Relaxed point defects in Sm4PtPdCd2O12 (P-1)

Each is one defect in a periodic cell, named by the atoms that it adds and removes. Nearby atoms may have rearranged, and its site needn't be the most stable one. Unless it was free, the lattice is the bulk crystal's, which may come from another functional.

Pd in place of one O atom (Cd8O47Pd5Pt4Sm16, charge +3, atomic moments summing to 0.9 μB), loosely relaxed in r2SCAN:
80
Lattice="10.978 0 0.0015 5.4699 -5.9106 -7.9336 5.4616 5.9355 -7.9336" pbc="T T T"
Pt 10.971 0.022 -15.834
O 10.09 -0.446 -14.063
O 15.839 0.081 -13.998
Sm 18.981 0.481 -13.978
Sm 13.584 0.464 -13.76
O 18.231 -1.35 -12.696
O 17.577 1.825 -12.48
O 12.753 -1.223 -12.299
O 11.942 1.977 -12.097
Cd 10.746 0.115 -12.018
Pd 13.657 2.971 -11.882
O 15.522 -2.011 -11.832
Cd 16.57 -0.078 -11.739
O 14.579 1.191 -11.481
O 9.792 -1.852 -11.439
O 9.104 1.415 -11.114
O 7.398 -2.502 -10.154
O 7.284 3.536 -10.193
Sm 16.249 -3.354 -10.062
O 13.224 -2.711 -10.081
Sm 16.135 2.475 -10.018
Sm 10.907 2.638 -10.003
Sm 10.954 -3.293 -9.922
Sm 13.59 -0.381 -9.948
O 13.142 3.256 -9.943
Sm 8.447 -0.431 -9.822
O 11.365 0.314 -9.825
O 17.282 0.476 -9.744
O 15.478 -1.581 -8.78
O 15.549 4.358 -8.784
O 14.908 -4.797 -8.556
O 14.757 1.122 -8.502
O 9.989 -1.792 -8.351
O 10.055 4.244 -8.396
O 9.393 -4.705 -8.336
Cd 8.036 2.889 -8.154
Cd 8.009 -3.045 -8.077
Pt 11.02 -5.788 -7.99
Pt 16.397 0.013 -7.99
O 9.054 0.877 -8.036
Cd 13.887 -2.858 -7.848
Pt 10.837 -0.045 -7.777
Cd 13.913 3.105 -7.792
O 12.656 -0.953 -7.75
O 12.692 4.959 -7.676
O 11.99 -4.093 -7.555
O 6.985 -1.154 -7.457
O 6.294 1.708 -7.265
O 7.127 4.813 -7.322
O 6.426 -4.327 -7.089
O 11.665 1.653 -7.01
Sm 11.009 3.828 -6.178
O 4.725 -0.453 -6.147
Sm 13.585 0.325 -6.082
Sm 10.917 -2.726 -6.029
Sm 7.83 0.421 -6.027
O 8.886 2.565 -5.951
O 8.663 -3.179 -5.866
O 14.551 -3.401 -5.765
Sm 5.705 -2.558 -5.827
O 14.514 2.475 -5.786
Sm 5.667 3.408 -5.817
Pd 10.58 1.344 -5.314
O 12.671 -1.461 -4.907
O 7.275 -1.2 -4.371
O 12.322 1.413 -4.268
O 6.61 1.903 -4.339
Cd 5.349 0.073 -4.063
Pd 13.668 -2.959 -4.007
Pd 13.717 2.925 -3.995
Pd 8.297 2.95 -4.048
O 9.941 -2.038 -3.817
O 9.357 1.185 -3.682
O 4.283 -1.823 -3.453
Cd 11.4 -0.567 -3.38
O 3.769 1.393 -3.229
Sm 8.286 -0.393 -2.065
O 6.123 0.316 -1.95
Sm 3.093 -0.35 -1.836
O 11.94 0.538 -1.647

Pd in place of one Sm atom (Cd8O48Pd5Pt4Sm15, charge +1), loosely relaxed in r2SCAN:
80
Lattice="10.978 0 0.0015 5.4699 -5.9106 -7.9336 5.4616 5.9355 -7.9336" pbc="T T T"
O 15.513 -0.376 -14.047
O 10.269 -0.266 -13.932
Sm 19.076 0.39 -13.899
Pd 13.705 0.429 -13.467
O 12.192 1.736 -12.728
O 12.818 -1.242 -12.612
O 18.247 -1.216 -12.371
O 17.45 2.03 -12.166
Pd 13.655 2.899 -11.983
Cd 10.993 0.049 -11.876
Cd 16.443 0.055 -11.926
Pd 8.221 2.991 -11.862
O 9.886 -1.904 -11.575
O 14.419 1.052 -11.608
O 15.362 -1.863 -11.466
O 9.139 1.273 -11.305
O 12.835 3.286 -10.164
O 12.979 -2.58 -10.089
Sm 10.809 -3.341 -10.032
O 7.629 -2.695 -10.032
Sm 16.41 -3.32 -9.95
Sm 13.814 -0.446 -9.875
Sm 16.532 2.618 -9.853
O 7.688 3.367 -9.928
Sm 8.34 -0.457 -9.848
O 11.655 0.383 -9.766
O 17.157 0.359 -9.832
Sm 10.627 2.546 -9.829
O 9.472 -4.696 -8.667
O 9.92 4.364 -8.637
O 10.005 -1.727 -8.517
O 15.453 -1.636 -8.525
O 14.831 1.154 -8.542
O 9.255 1.083 -8.306
O 14.614 -5.133 -8.202
O 15.748 4.132 -8.235
Cd 13.624 2.946 -8.063
Cd 13.697 -3.06 -8.022
Pt 16.448 0.058 -7.982
Pt 10.899 -5.886 -7.921
Pt 10.927 -0.021 -7.904
Pt 5.504 -5.819 -7.84
Cd 8.174 -3.12 -7.83
O 6.046 -3.895 -7.67
Cd 8.204 3.315 -7.683
O 7.13 -1.053 -7.597
O 12.605 -1.096 -7.441
O 6.427 1.815 -7.448
O 7.387 5.463 -7.355
O 11.857 1.686 -7.293
O 12.446 4.76 -7.344
O 11.916 -4.275 -7.229
O 10.187 -0.434 -6.06
O 4.787 -0.241 -6.094
Sm 8.043 0.463 -6.104
Sm 5.495 -2.481 -5.975
Sm 11.193 -2.553 -5.922
Sm 13.574 0.424 -5.913
O 14.257 2.677 -5.9
Sm 5.426 3.369 -5.934
O 9.013 -3.574 -5.835
O 14.295 -3.283 -5.824
O 9.018 2.569 -5.794
Sm 11.164 3.375 -5.828
O 7.337 -1.315 -4.656
O 6.618 1.896 -4.486
O 12.785 -1.215 -4.43
O 12.055 1.877 -4.32
Cd 10.865 -0.022 -3.975
Pd 8.264 2.972 -3.998
Pd 13.716 2.953 -3.985
Cd 5.578 -0.05 -3.922
O 4.525 -2.024 -3.675
O 3.694 1.21 -3.589
O 9.78 -1.971 -3.376
O 9.156 1.303 -3.285
Sm 8.373 -0.469 -1.997
Sm 2.808 -0.284 -2.014
O 11.599 0.318 -1.839
O 6.276 0.366 -1.8

Pd in place of one Cd atom (Cd7O48Pd5Pt4Sm16, charge +2), loosely relaxed in r2SCAN:
80
Lattice="10.978 0 0.0015 5.4699 -5.9106 -7.9336 5.4616 5.9355 -7.9336" pbc="T T T"
O 10.256 -0.263 -14.038
O 15.702 -0.314 -13.998
Sm 13.553 0.434 -13.867
Sm 19.051 0.437 -13.847
O 12.747 -1.236 -12.452
O 18.275 -1.22 -12.348
O 12.027 1.926 -12.345
O 17.523 1.935 -12.286
Cd 10.946 0.018 -11.901
Cd 16.433 0.019 -11.902
Pd 8.211 2.976 -11.891
Pd 8.215 -2.959 -11.846
O 9.867 -1.896 -11.467
O 15.345 -1.899 -11.516
O 9.144 1.271 -11.352
O 14.596 1.26 -11.45
O 13.057 3.263 -10.078
Sm 10.853 -3.365 -9.99
Sm 16.288 -3.376 -9.998
O 13.002 -2.593 -10.049
Sm 13.818 -0.401 -9.959
Sm 16.327 2.563 -9.975
O 7.509 3.305 -10.042
O 7.553 -2.659 -9.874
Sm 8.334 -0.397 -9.939
Sm 10.825 2.535 -9.94
O 11.635 0.299 -9.764
O 17.163 0.349 -9.805
O 15.492 -1.683 -8.585
O 14.874 -4.793 -8.499
O 9.904 -1.789 -8.485
O 10.018 4.262 -8.539
O 15.526 4.287 -8.501
O 9.233 -4.742 -8.414
O 9.275 1.063 -8.407
O 14.854 1.064 -8.397
Pt 5.534 -5.868 -7.973
Pt 5.496 -0.041 -7.959
Pt 10.929 -5.857 -7.912
Pd 8.215 -2.947 -7.934
Cd 13.702 -2.949 -7.935
Pt 10.891 -0.032 -7.896
Cd 8.21 2.973 -7.934
Cd 13.696 2.972 -7.936
O 7.192 -1.157 -7.46
O 7.144 4.884 -7.465
O 12.54 4.881 -7.47
O 6.525 -4.111 -7.393
O 12.529 -1.109 -7.367
O 11.87 1.657 -7.364
O 11.914 -4.217 -7.285
O 6.4 1.686 -7.333
O 4.761 -0.359 -6.098
O 8.879 -3.243 -5.997
O 10.201 -0.341 -6.047
Sm 5.576 -2.538 -5.884
Sm 11.119 -2.525 -5.872
Sm 13.586 0.412 -5.932
Sm 8.065 0.461 -5.938
Sm 5.59 3.411 -5.929
Sm 11.072 3.383 -5.892
O 14.403 -3.306 -5.821
O 8.913 2.638 -5.829
O 14.335 2.684 -5.793
O 7.284 -1.223 -4.502
O 12.814 -1.226 -4.467
O 6.537 1.938 -4.393
O 12.047 1.94 -4.347
Pd 8.211 -2.941 -4.026
Cd 5.479 0.004 -3.968
Cd 10.967 0.006 -3.97
Pd 8.209 2.969 -3.98
O 9.885 -1.926 -3.583
O 4.421 -1.929 -3.545
O 9.122 1.237 -3.466
O 3.673 1.231 -3.44
Sm 2.89 -0.452 -2.002
Sm 8.351 -0.404 -2.002
O 11.73 0.348 -1.89
O 6.197 0.369 -1.839

Pt in place of one O atom (Cd8O47Pd4Pt5Sm16, charge +2), loosely relaxed in r2SCAN:
80
Lattice="10.978 0 0.0015 5.4699 -5.9106 -7.9336 5.4616 5.9355 -7.9336" pbc="T T T"
Pt 10.909 0.024 -15.821
O 15.886 -0.373 -13.996
O 10.165 -0.308 -13.961
Sm 13.738 0.297 -13.973
Sm 18.962 0.52 -13.914
Pt 11.05 1.365 -13.007
O 12.735 -1.515 -12.857
O 18.26 -1.169 -12.309
O 17.614 1.884 -12.276
Pd 13.425 2.864 -12.015
Cd 16.316 0.092 -11.864
Pd 8.153 -2.945 -11.822
O 14.163 0.968 -11.611
O 9.501 1.272 -11.598
O 9.839 -1.975 -11.463
Cd 11.495 -0.636 -11.352
O 15.251 -1.836 -11.334
O 12.765 -2.439 -10.199
O 12.783 3.349 -10.155
Sm 16.317 -3.351 -9.964
Sm 8.381 -0.407 -10
Sm 10.681 2.593 -9.967
O 7.903 3.164 -9.995
O 7.567 -2.623 -9.916
O 17.217 0.407 -9.873
Sm 16.616 2.734 -9.927
Sm 10.645 -3.432 -9.832
Sm 14.006 -0.359 -9.744
O 11.839 0.526 -9.612
O 15.014 1.373 -8.692
O 10.022 -1.608 -8.578
O 10.07 4.281 -8.546
O 15.496 4.253 -8.491
O 9.299 -4.861 -8.363
O 15.589 -1.659 -8.417
O 9.352 1.077 -8.434
O 14.747 -4.831 -8.279
Cd 13.549 -2.952 -8.102
Cd 13.575 2.875 -8.086
Pt 16.499 0.188 -8.033
Pt 11.012 -5.9 -7.941
Pt 11.002 0.022 -7.86
Cd 8.213 -2.882 -7.803
Cd 8.387 3.033 -7.732
O 7.157 4.883 -7.673
O 7.119 -0.947 -7.56
O 6.437 1.907 -7.577
O 12.677 4.885 -7.52
O 12.683 -1.005 -7.37
O 11.832 -4.157 -7.322
O 11.96 1.638 -7.146
O 6.424 -4.311 -6.948
Sm 5.411 -2.079 -6.132
O 4.735 0.091 -6.147
O 14.277 -3.126 -5.951
O 10.253 -0.408 -6.026
Sm 8.132 0.426 -6.027
Sm 5.418 3.285 -6.015
O 8.914 -3.389 -5.827
Sm 11.061 -2.566 -5.771
O 14.166 2.709 -5.814
Sm 11.293 3.397 -5.833
Sm 13.494 0.444 -5.713
O 9.169 2.521 -5.721
O 7.234 -1.272 -4.697
O 6.684 1.831 -4.665
O 12.72 -1.276 -4.271
O 11.973 1.926 -4.194
Pd 2.842 -2.94 -4.019
Pd 8.224 2.924 -4.01
Cd 10.811 -0.021 -3.898
Cd 5.589 0.07 -3.91
O 4.45 -1.817 -3.712
O 9.855 -2.042 -3.523
O 3.627 1.222 -3.43
O 9.126 1.29 -3.22
Sm 2.84 -0.451 -1.945
Sm 8.376 -0.496 -1.913
O 6.268 0.433 -1.839
O 11.658 0.353 -1.8

Pt in place of one O atom (Cd8O47Pd4Pt5Sm16, charge +4), loosely relaxed in r2SCAN:
80
Lattice="10.978 0 0.0015 5.4699 -5.9106 -7.9336 5.4616 5.9355 -7.9336" pbc="T T T"
Pt 10.896 0.047 -15.73
O 15.839 -0.383 -14.019
Sm 13.712 0.346 -13.932
Sm 18.923 0.428 -13.947
O 10.312 -0.281 -13.815
O 12.755 -1.497 -12.854
Pt 10.667 1.484 -12.918
O 18.24 -1.214 -12.259
O 17.459 2.085 -12.129
Cd 16.316 0.146 -11.905
Pd 8.189 -2.981 -11.839
O 14.202 1.068 -11.569
O 9.223 1.178 -11.561
O 9.89 -2.028 -11.543
O 15.257 -1.795 -11.38
Cd 11.464 -0.591 -11.403
O 12.772 -2.424 -10.209
O 12.78 3.382 -10.175
Sm 16.396 -3.271 -10.047
O 7.948 3.242 -9.993
Sm 10.658 -3.458 -9.901
O 7.674 -2.732 -9.897
Sm 8.34 -0.475 -9.949
O 17.2 0.421 -9.893
Sm 16.653 2.742 -9.866
Sm 13.99 -0.355 -9.762
Sm 10.665 2.538 -9.845
O 11.819 0.518 -9.633
O 15.005 1.368 -8.665
O 10.004 4.349 -8.666
O 10.074 -1.635 -8.588
O 15.579 -1.634 -8.487
O 9.298 -4.815 -8.368
O 9.324 1.059 -8.39
O 15.53 4.268 -8.401
Cd 13.558 -3.015 -8.189
O 14.643 -4.954 -8.056
Pt 16.509 0.209 -8.051
Cd 13.577 2.881 -8.107
Pt 11.003 0.015 -7.869
Cd 8.336 -2.851 -7.731
O 7.154 -0.95 -7.669
Cd 8.392 3.12 -7.704
O 7.2 4.998 -7.685
O 6.461 1.918 -7.587
O 12.595 4.819 -7.514
O 12.699 -1.017 -7.403
O 11.864 -4.224 -7.31
O 11.921 1.667 -7.19
O 6.319 -4.244 -6.777
Sm 5.436 -2.071 -6.329
O 4.779 0.105 -6.131
Sm 8.131 0.463 -6.102
O 14.122 -3.178 -5.979
O 10.246 -0.426 -6.036
Sm 11.253 -2.51 -5.908
Sm 5.418 3.23 -5.947
O 9.062 -3.359 -5.763
Sm 13.515 0.476 -5.767
O 14.145 2.744 -5.843
Sm 11.281 3.395 -5.817
O 9.165 2.514 -5.719
O 7.29 -1.302 -4.794
O 6.702 1.793 -4.623
O 12.811 -1.214 -4.279
O 12 1.9 -4.196
O 4.842 -2.521 -4.062
Pd 2.811 -2.977 -4.022
Pd 8.159 -2.959 -4.03
Pd 8.231 2.931 -4.002
Cd 5.626 -0.075 -3.92
Cd 10.781 0.019 -3.94
O 3.682 1.15 -3.493
O 9.724 -1.935 -3.379
O 9.151 1.358 -3.128
Sm 2.705 -0.336 -1.91
O 6.237 0.394 -1.866
Sm 8.385 -0.444 -1.831
O 11.494 0.363 -1.761
Pt 5.502 0.004 -0.029

Pt in place of one O atom (Cd8O47Pd4Pt5Sm16, charge +3, atomic moments summing to 0.9 μB), loosely relaxed in r2SCAN:
80
Lattice="10.978 0 0.0015 5.4699 -5.9106 -7.9336 5.4616 5.9355 -7.9336" pbc="T T T"
Pt 10.911 0.029 -15.81
O 15.889 -0.369 -13.995
Sm 13.745 0.292 -13.973
O 10.23 -0.282 -13.941
Sm 18.941 0.512 -13.929
Pt 10.961 1.395 -12.984
O 12.733 -1.517 -12.863
O 18.276 -1.169 -12.292
O 17.597 1.909 -12.259
Pd 13.502 2.881 -12.006
Cd 16.33 0.091 -11.866
Pd 8.162 -2.955 -11.828
O 14.188 0.99 -11.609
O 9.47 1.277 -11.586
O 9.868 -2.011 -11.512
O 15.25 -1.826 -11.352
Cd 11.49 -0.642 -11.351
O 12.766 -2.433 -10.202
O 12.793 3.346 -10.161
Sm 16.335 -3.324 -9.986
Sm 8.371 -0.423 -9.982
O 7.917 3.175 -9.991
O 7.594 -2.644 -9.915
O 17.22 0.415 -9.874
Sm 10.677 2.598 -9.905
Sm 16.633 2.728 -9.917
Sm 10.648 -3.438 -9.847
Sm 13.997 -0.351 -9.744
O 11.825 0.524 -9.617
O 15.016 1.38 -8.7
O 10.029 -1.616 -8.582
O 10.043 4.304 -8.553
O 15.506 4.265 -8.489
O 9.302 -4.847 -8.359
O 15.583 -1.648 -8.438
O 9.345 1.074 -8.421
O 14.716 -4.868 -8.209
Cd 13.555 -2.959 -8.124
Cd 13.582 2.875 -8.083
Pt 16.497 0.199 -8.04
Pt 11.005 -5.898 -7.94
Pt 11 0.018 -7.86
Cd 8.228 -2.884 -7.794
Cd 8.377 3.046 -7.718
O 7.182 4.926 -7.703
O 7.122 -0.948 -7.593
O 6.435 1.912 -7.578
O 12.659 4.868 -7.518
O 12.677 -1.016 -7.365
O 11.851 -4.173 -7.321
O 11.948 1.642 -7.156
O 6.408 -4.297 -6.908
Sm 5.393 -2.056 -6.182
O 4.733 0.106 -6.152
O 14.26 -3.134 -5.953
O 10.253 -0.415 -6.025
Sm 8.131 0.426 -6.05
Sm 5.412 3.243 -5.978
O 8.945 -3.386 -5.819
Sm 11.108 -2.558 -5.815
O 14.152 2.716 -5.823
Sm 11.29 3.397 -5.828
Sm 13.486 0.449 -5.716
O 9.167 2.511 -5.717
O 7.245 -1.298 -4.724
O 6.692 1.807 -4.65
O 12.71 -1.277 -4.259
O 11.971 1.93 -4.186
Pd 2.84 -2.943 -4.017
Pd 8.224 2.922 -4.008
Cd 5.589 0.034 -3.908
Cd 10.795 0.003 -3.912
O 4.521 -1.916 -3.772
O 9.803 -2.034 -3.521
O 3.624 1.198 -3.452
O 9.131 1.31 -3.185
Sm 8.361 -0.474 -1.885
Sm 2.816 -0.433 -1.931
O 11.609 0.347 -1.795
O 6.254 0.424 -1.842

Pt in place of one O atom (Cd8O47Pd4Pt5Sm16, charge +1, atomic moments summing to 1 μB), loosely relaxed in r2SCAN:
80
Lattice="10.978 0 0.0015 5.4699 -5.9106 -7.9336 5.4616 5.9355 -7.9336" pbc="T T T"
Pt 21.875 -0.001 -15.819
O 10.156 -0.458 -14.004
O 15.799 -0.411 -14.025
Sm 13.671 0.338 -13.953
Sm 19.02 0.512 -13.919
Pt 10.959 1.353 -12.986
O 12.743 -1.535 -12.877
O 18.273 -1.162 -12.301
O 17.573 1.906 -12.233
Pd 13.446 2.866 -12.009
Cd 16.31 0.093 -11.913
Pd 8.172 -2.947 -11.837
O 14.197 0.97 -11.59
O 9.405 1.261 -11.589
O 9.898 -2.031 -11.545
Cd 11.498 -0.626 -11.373
O 15.263 -1.825 -11.329
O 12.773 -2.423 -10.199
O 12.785 3.363 -10.148
Sm 8.364 -0.387 -10.019
Sm 10.679 2.59 -10.01
O 7.861 3.185 -9.984
Sm 10.651 -3.433 -9.854
Sm 16.37 -3.307 -9.95
O 7.623 -2.622 -9.925
O 17.187 0.36 -9.875
Sm 16.59 2.71 -9.94
Sm 14.012 -0.359 -9.745
O 11.849 0.535 -9.627
O 10.018 -1.586 -8.641
O 15.002 1.354 -8.641
O 10.073 4.292 -8.595
O 9.351 1.096 -8.458
O 15.505 4.212 -8.492
O 9.315 -4.842 -8.399
O 15.573 -1.671 -8.394
O 14.675 -4.92 -8.187
Cd 13.54 -2.984 -8.112
Cd 13.557 2.881 -8.095
Pt 16.5 0.168 -8.017
Pt 11.005 -5.901 -7.935
Pt 10.995 0.027 -7.884
Cd 8.244 -2.886 -7.8
Cd 8.399 3.068 -7.719
O 7.198 4.934 -7.716
O 7.118 -0.978 -7.57
O 6.475 1.871 -7.557
O 12.634 4.853 -7.457
O 12.667 -1.016 -7.386
O 11.826 -4.169 -7.277
O 11.951 1.626 -7.14
O 6.364 -4.299 -6.975
Sm 5.434 -2.107 -6.093
O 10.225 -0.404 -6.061
O 4.769 0.093 -6.122
Sm 8.101 0.43 -6.047
Sm 5.39 3.226 -5.988
O 14.247 -3.096 -5.944
O 8.946 -3.383 -5.824
O 14.131 2.689 -5.833
Sm 11.304 3.404 -5.842
Sm 11.075 -2.538 -5.739
Sm 13.52 0.426 -5.744
O 9.18 2.497 -5.712
O 7.249 -1.254 -4.692
O 6.705 1.812 -4.623
O 12.735 -1.208 -4.274
O 11.972 1.963 -4.18
Pd 2.808 -2.918 -4.009
Pd 8.24 2.927 -4
Cd 5.614 0.041 -3.86
Cd 10.821 0.05 -3.932
O 4.444 -1.82 -3.728
O 9.967 -1.933 -3.485
O 3.644 1.218 -3.456
O 9.161 1.343 -3.152
Sm 2.803 -0.434 -1.956
Sm 8.434 -0.518 -1.937
O 11.649 0.418 -1.789
O 6.324 0.456 -1.807

Pt in place of one Sm atom (Cd8O48Pd4Pt5Sm15, charge +1), loosely relaxed in r2SCAN:
80
Lattice="10.978 0 0.0015 5.4699 -5.9106 -7.9336 5.4616 5.9355 -7.9336" pbc="T T T"
O 12.895 -0.392 -15.274
O 15.503 -0.385 -14.034
O 10.262 -0.271 -13.928
Sm 19.072 0.386 -13.906
Pt 13.704 0.437 -13.474
O 12.812 -1.244 -12.659
O 12.204 1.706 -12.747
O 18.246 -1.22 -12.378
O 17.444 2.034 -12.167
Pd 13.652 2.904 -11.977
Cd 10.979 0.041 -11.873
Cd 16.458 0.049 -11.909
Pd 8.222 2.987 -11.863
O 9.88 -1.907 -11.569
O 14.414 1.039 -11.632
O 15.361 -1.859 -11.47
O 9.136 1.271 -11.296
O 12.828 3.284 -10.163
O 12.982 -2.575 -10.093
Sm 10.812 -3.339 -10.029
Sm 16.405 -3.32 -9.954
O 7.622 -2.69 -10.034
Sm 13.813 -0.443 -9.865
O 7.702 3.369 -9.924
Sm 8.349 -0.46 -9.839
O 11.65 0.38 -9.77
O 17.175 0.364 -9.824
Sm 10.615 2.543 -9.816
Sm 16.546 2.623 -9.845
O 9.475 -4.685 -8.67
O 14.848 1.17 -8.566
O 9.917 4.366 -8.635
O 10.007 -1.732 -8.504
O 15.45 -1.629 -8.535
O 9.255 1.077 -8.296
O 14.607 -5.156 -8.203
O 15.792 4.12 -8.212
Cd 13.633 2.951 -8.067
Cd 13.709 -3.068 -8.027
Pt 16.451 0.059 -7.982
Pt 10.9 -5.885 -7.927
Pt 10.93 -0.022 -7.904
Pt 5.506 -5.814 -7.832
Cd 8.161 -3.127 -7.838
O 6.025 -3.882 -7.673
Cd 8.191 3.347 -7.664
O 7.124 -1.06 -7.58
O 12.616 -1.093 -7.455
O 6.437 1.808 -7.44
O 11.859 1.689 -7.303
O 12.44 4.754 -7.344
O 11.923 -4.272 -7.242
O 10.198 -0.434 -6.054
O 4.771 -0.242 -6.099
Sm 8.052 0.466 -6.104
Sm 5.493 -2.477 -5.973
Sm 11.199 -2.555 -5.938
Sm 13.558 0.424 -5.908
O 14.245 2.674 -5.901
Sm 5.415 3.359 -5.93
O 9.014 -3.589 -5.841
O 14.294 -3.288 -5.826
O 9.019 2.57 -5.797
Sm 11.164 3.375 -5.829
O 7.34 -1.307 -4.642
O 6.62 1.892 -4.485
O 12.781 -1.222 -4.436
O 12.05 1.871 -4.32
Cd 10.867 -0.033 -3.961
Pd 8.264 2.974 -4.003
Pd 13.71 2.951 -3.984
Cd 5.566 -0.047 -3.933
O 4.533 -2.036 -3.68
O 3.69 1.21 -3.591
O 9.768 -1.967 -3.356
O 9.163 1.307 -3.28
Sm 8.349 -0.459 -2.011
Sm 2.817 -0.276 -2.008
O 11.609 0.322 -1.83
O 6.261 0.369 -1.814

Pt in place of one Sm atom (Cd8O48Pd4Pt5Sm15, charge -1), loosely relaxed in r2SCAN:
80
Lattice="10.978 0 0.0015 5.4699 -5.9106 -7.9336 5.4616 5.9355 -7.9336" pbc="T T T"
Pt 10.941 0.015 -15.825
Pt 13.584 0.612 -14.358
O 15.41 -0.297 -14.152
O 10.176 -0.355 -14.009
Sm 19.03 0.42 -13.75
O 12.655 -1.421 -12.427
O 18.155 -1.171 -12.283
O 17.509 1.899 -12.258
Cd 16.139 0.139 -12.056
O 11.857 2.16 -12.06
Cd 11.159 0.108 -12.045
Pd 8.199 2.972 -11.888
Pd 13.675 2.944 -11.837
O 9.826 -1.842 -11.569
O 15.337 -1.89 -11.508
O 9.137 1.238 -11.4
O 14.592 1.354 -11.041
Sm 10.904 -3.276 -10.131
Sm 16.304 -3.353 -9.993
O 7.523 -2.683 -10.034
O 13.094 -2.644 -10.015
Sm 8.279 -0.447 -9.974
Sm 10.781 2.532 -9.97
O 7.535 3.325 -10.021
O 12.935 3.444 -10.008
Sm 16.376 2.514 -9.885
Sm 13.827 -0.432 -9.805
O 17.055 0.273 -9.837
O 11.692 0.354 -9.776
O 9.572 -4.681 -8.866
O 9.994 4.35 -8.701
O 10.039 -1.702 -8.6
O 15.514 4.232 -8.535
O 14.811 -4.865 -8.384
O 15.534 -1.764 -8.433
O 9.251 1.056 -8.417
O 14.713 1.008 -8.198
Pt 10.951 -5.862 -7.973
Cd 8.312 -3.04 -7.955
Cd 13.611 3.021 -7.952
Cd 13.658 -3.013 -7.891
Pt 5.469 -0.018 -7.929
Pt 10.927 -0.003 -7.935
Cd 8.289 3.069 -7.908
O 7.161 -1.1 -7.568
O 12.589 -1.068 -7.429
O 6.373 1.771 -7.449
O 7.186 4.96 -7.386
O 11.814 1.727 -7.291
O 11.904 -4.256 -7.176
O 12.424 4.822 -7.204
O 6.438 -4.304 -7.131
O 10.161 -0.414 -6.101
Sm 8.039 0.43 -6.064
O 4.859 -0.307 -6.02
Sm 13.662 0.472 -5.958
Sm 5.603 -2.515 -5.863
O 14.337 2.73 -5.865
Sm 5.592 3.4 -5.9
O 14.41 -3.295 -5.8
Sm 11.089 -2.554 -5.843
O 8.907 2.583 -5.836
Sm 11.047 3.418 -5.831
O 8.931 -3.576 -5.727
O 7.369 -1.271 -4.6
O 12.794 -1.238 -4.505
O 6.581 1.858 -4.418
O 12.013 1.936 -4.361
Cd 10.986 -0.008 -4.02
Pd 8.228 2.922 -3.972
Pd 13.681 2.985 -3.99
Cd 5.597 -0.06 -3.843
O 3.642 1.202 -3.676
O 9.957 -1.996 -3.58
O 4.368 -1.872 -3.569
O 9.254 1.241 -3.415
Sm 2.875 -0.369 -2.097
Sm 8.509 -0.414 -2.034
O 6.418 0.417 -1.802
O 11.696 0.366 -1.826

Pt in place of one Cd atom (Cd7O48Pd4Pt5Sm16, charge +2), loosely relaxed in r2SCAN:
80
Lattice="10.978 0 0.0015 5.4699 -5.9106 -7.9336 5.4616 5.9355 -7.9336" pbc="T T T"
O 10.256 -0.26 -14.039
O 15.698 -0.315 -13.999
Sm 13.552 0.426 -13.854
Sm 19.049 0.436 -13.848
O 12.745 -1.236 -12.445
O 18.278 -1.213 -12.34
O 12.027 1.924 -12.34
O 17.519 1.939 -12.275
Cd 10.945 0.017 -11.901
Cd 16.433 0.019 -11.903
Pd 8.211 2.977 -11.89
Pd 8.214 -2.956 -11.848
O 9.863 -1.891 -11.467
O 15.347 -1.903 -11.527
O 14.592 1.251 -11.459
O 9.145 1.272 -11.36
O 13.061 3.257 -10.075
Sm 10.859 -3.362 -10
Sm 16.276 -3.379 -10.001
O 13.009 -2.595 -10.047
Sm 8.336 -0.391 -9.951
Sm 13.82 -0.401 -9.956
Sm 16.33 2.563 -9.979
O 7.511 3.306 -10.04
O 7.538 -2.65 -9.862
Sm 10.825 2.534 -9.94
O 11.636 0.296 -9.765
O 17.167 0.35 -9.804
O 15.488 -1.682 -8.592
O 10.007 4.268 -8.55
O 14.874 -4.794 -8.507
O 9.885 -1.81 -8.48
O 15.528 4.285 -8.506
O 9.221 -4.705 -8.437
O 9.283 1.068 -8.422
O 14.863 1.066 -8.403
Pt 5.532 -5.872 -7.974
Pt 5.501 -0.041 -7.957
Pt 10.927 -5.86 -7.914
Pt 8.217 -2.951 -7.937
Cd 13.702 -2.95 -7.935
Pt 10.895 -0.028 -7.897
Cd 8.21 2.973 -7.935
Cd 13.697 2.972 -7.936
O 7.137 4.879 -7.452
O 12.532 4.877 -7.463
O 6.543 -4.089 -7.393
O 7.208 -1.195 -7.439
O 12.529 -1.107 -7.359
O 11.869 1.659 -7.359
O 11.917 -4.219 -7.276
O 6.411 1.679 -7.322
O 4.764 -0.359 -6.098
O 8.887 -3.25 -6.009
O 10.198 -0.344 -6.046
Sm 5.568 -2.539 -5.871
Sm 11.128 -2.523 -5.87
Sm 13.591 0.416 -5.927
Sm 8.067 0.458 -5.928
Sm 5.592 3.411 -5.931
Sm 11.068 3.385 -5.888
O 14.396 -3.305 -5.823
O 8.909 2.639 -5.831
O 14.333 2.69 -5.795
O 7.288 -1.219 -4.485
O 12.82 -1.221 -4.459
O 6.529 1.944 -4.382
O 12.044 1.944 -4.346
Pd 8.214 -2.944 -4.023
Cd 5.479 0.004 -3.967
Cd 10.967 0.006 -3.97
Pd 8.208 2.968 -3.981
O 4.429 -1.935 -3.557
O 9.888 -1.93 -3.586
O 3.668 1.227 -3.457
O 9.115 1.232 -3.476
Sm 2.889 -0.447 -2.012
Sm 8.348 -0.407 -2.008
O 11.734 0.353 -1.891
O 6.196 0.369 -1.839
